Relaxed surfaces of Al (P4132)

Miller indices refer to the conventional cell with roughly a = 6.9 Å. A slab's termination, or an adsorbate's site, needn't be the most stable one. Unless it was free, the lattice is the bulk crystal's, which may come from another functional.

A (311) slab (Al100), relaxed in r2SCAN with the first 37 atoms held:
100
Lattice="9.7624 0 0 4.8812 16.1892 0 0 0 24.1072" pbc="T T F"
Al 4.355 7.517 10.158
Al 7.848 15.612 10.158
Al 8.88 5.293 10.371
Al 11.865 9.34 10.371
Al 10.983 12.266 10.371
Al 7.322 2.842 10.454
Al 5.22 14.819 10.546
Al 8.204 12.776 10.659
Al 4.881 9.985 10.903
Al 11.526 6.623 11.123
Al 4.881 3.261 11.342
Al 8.204 0.47 11.586
Al 10.101 14.615 11.7
Al 7.322 10.403 11.791
Al 1.22 0.98 11.875
Al 2.102 3.905 11.875
Al 8.88 7.953 11.875
Al 4.355 5.728 12.087
Al 12.729 13.823 12.087
Al 9.236 3.102 12.24
Al 12.729 11.197 12.24
Al 5.558 12.51 12.163
Al 3.999 0.878 12.452
Al 6.984 4.925 12.452
Al 6.102 7.851 12.452
Al 7.322 14.616 12.536
Al 10.101 10.404 12.627
Al 3.323 8.361 12.74
Al 9.762 5.57 12.984
Al 6.645 2.208 13.204
Al 4.881 15.035 13.424
Al 8.204 12.244 13.668
Al 5.22 10.2 13.781
Al 2.441 5.988 13.872
Al 3.999 3.537 13.956
Al 10.983 12.754 13.956
Al 11.865 15.679 13.956
Al 4.85 12.217 7.21
Al 11.402 15.714 7.308
Al 2.402 3.041 7.644
Al 8.19 9.229 7.591
Al 5.548 7.833 7.73
Al 3.955 0.618 7.83
Al 11.868 12.785 7.76
Al 14.038 14.741 7.756
Al 7.883 6.435 7.859
Al 10.97 9.967 7.874
Al 9.028 11.881 7.915
Al 7.882 3.784 8.026
Al 10.599 5.213 8.228
Al 2.591 7.42 8.172
Al 3.926 9.947 8.277
Al 1.213 0.496 8.364
Al 6.856 13.734 8.365
Al 5.207 3.006 8.509
Al 8.267 1.068 8.608
Al 9.674 14.295 8.753
Al 6.583 10.995 9.005
Al 9.844 7.687 9.18
Al 3.378 4.919 9.501
Al 10.1 2.849 9.625
Al 12.201 14.8 9.732
Al 6.14 5.389 9.758
Al 4.021 12.419 9.826
Al 7.065 8.246 9.934
Al 9.237 10.178 10.017
Al 5.599 0.715 10.105
Al 2.949 2.072 10.054
Al 9.17 1.297 14.112
Al 10.468 8.107 14.216
Al 7.89 9.459 14.162
Al 7.82 6.771 14.251
Al 9.245 14.853 14.305
Al 2.099 0.561 14.487
Al 1.26 3.455 14.54
Al 4.005 12.622 14.482
Al 5.183 6.015 14.694
Al 12.145 10.209 14.672
Al 8.264 3.903 14.855
Al 4.934 1.164 15.12
Al 6.646 14.031 15.305
Al 3.337 7.834 15.693
Al 10.084 5.833 15.823
Al 9.729 10.612 15.765
Al 6.06 8.343 15.894
Al 6.875 11.333 15.963
Al 13.846 15.309 16.034
Al 7.403 1.49 16.141
Al 5.657 3.656 16.118
Al 3.008 5.09 16.308
Al 9.102 13.105 16.388
Al 11.045 15.07 16.433
Al 2.975 2.402 16.478
Al 8.749 8.178 16.45
Al 4.335 10.365 16.456
Al 11.905 12.332 16.524
Al 10.144 1.626 16.555
Al 7.261 5.797 16.667
Al 8.28 15.769 16.751
Al 4.834 12.922 17.066

A (311) slab (Al100), relaxed in r2SCAN with the first 35 atoms held:
100
Lattice="9.7624 0 0 4.8812 16.1892 0 0 0 24.0827" pbc="T T F"
Al 9.236 7.2 10.225
Al 7.848 15.295 10.225
Al 10.439 13.982 10.302
Al 4.355 4.574 10.378
Al 7.848 12.668 10.378
Al 8.88 2.35 10.59
Al 2.102 6.397 10.59
Al 10.983 9.322 10.59
Al 12.203 16.088 10.674
Al 5.22 11.876 10.765
Al 8.204 9.832 10.879
Al 4.881 7.041 11.123
Al 1.764 3.679 11.342
Al 4.881 0.317 11.562
Al 13.085 13.716 11.806
Al 10.101 11.672 11.919
Al 7.322 7.46 12.011
Al 2.102 0.962 12.094
Al 8.88 5.009 12.094
Al 6.102 14.226 12.094
Al 4.355 2.785 12.307
Al 12.729 10.879 12.307
Al 5.558 9.566 12.383
Al 9.236 0.159 12.459
Al 2.967 8.253 12.459
Al 6.984 1.982 12.671
Al 6.102 4.907 12.671
Al 8.88 14.124 12.671
Al 10.101 7.461 12.847
Al 7.322 11.673 12.755
Al 3.323 5.417 12.96
Al 9.762 2.626 13.204
Al 11.526 15.453 13.424
Al 4.881 12.091 13.643
Al 8.204 9.3 13.887
Al 4.959 15.821 7.137
Al 4.79 9.128 7.521
Al 11.418 12.787 7.539
Al 2.569 0.108 7.786
Al 8.326 6.317 7.775
Al 5.246 4.213 7.93
Al 7.85 3.565 8.048
Al 11.847 9.85 7.988
Al 4.286 11.719 8.013
Al 8.867 13.867 8.025
Al 11.091 7.047 8.12
Al 9.068 8.938 8.137
Al 7.817 0.896 8.205
Al 0.744 2.213 8.362
Al 2.52 4.381 8.392
Al 4.111 6.709 8.491
Al 6.119 13.71 8.515
Al 6.838 10.744 8.6
Al 5.235 0.105 8.703
Al 13.197 14.259 8.903
Al 9.661 11.354 8.964
Al 6.645 8.032 9.231
Al 9.833 4.722 9.426
Al 3.352 1.979 9.665
Al 5.263 16.133 9.905
Al 6.14 2.467 10.032
Al 6.997 5.335 10.045
Al 12.172 11.858 9.965
Al 3.998 9.46 10.069
Al 5.183 7.197 13.961
Al 2.453 3.027 14.092
Al 10.968 9.793 14.125
Al 11.85 12.786 14.118
Al 3.939 0.547 14.158
Al 10.464 5.158 14.419
Al 7.876 6.512 14.381
Al 7.813 3.821 14.472
Al 9.223 11.894 14.518
Al 14.132 14.566 14.476
Al 7.057 13.858 14.61
Al 1.231 0.524 14.758
Al 4.15 9.618 14.755
Al 5.178 3.034 14.907
Al 2.366 7.259 14.875
Al 8.234 0.951 15.052
Al 9.775 14.402 15.366
Al 6.551 11.143 15.588
Al 3.331 4.875 15.916
Al 10.066 2.882 16.032
Al 9.71 7.669 15.972
Al 6.039 5.377 16.089
Al 6.794 8.429 16.079
Al 3.786 11.911 16.211
Al 5.647 0.669 16.311
Al 12.27 14.63 16.34
Al 3.001 2.101 16.535
Al 9.019 10.142 16.59
Al 8.741 5.218 16.664
Al 4.313 7.485 16.652
Al 11.938 9.439 16.661
Al 10.912 12.132 16.656
Al 7.751 15.603 16.692
Al 7.242 2.823 16.88
Al 5.642 13.707 16.883
Al 8.23 12.812 16.985
